Relaxed crystal structures

LiIr2O4 (Fd-3m), relaxed in r2SCAN:
{"group": "Fd-3m", "origin": 2, "cell": {"a": 8.64}, "sites": [["Li", "8a", 0.125, 0.125, 0.125], ["Ir", "16d", 0.5, 0.5, 0.5], ["O", "32e", 0.2639, 0.2639, 0.2639]]}

Nd2Ir2O7 (Fd-3m), relaxed in r2SCANh:
{"group": "Fd-3m", "origin": 2, "cell": {"a": 10.374}, "sites": [["Nd", "16d", 0.5, 0.5, 0.5], ["Ir", "16c", 0, 0, 0], ["O", "48f", 0.3311, 0.125, 0.125], ["O", "8b", 0.375, 0.375, 0.375]]}
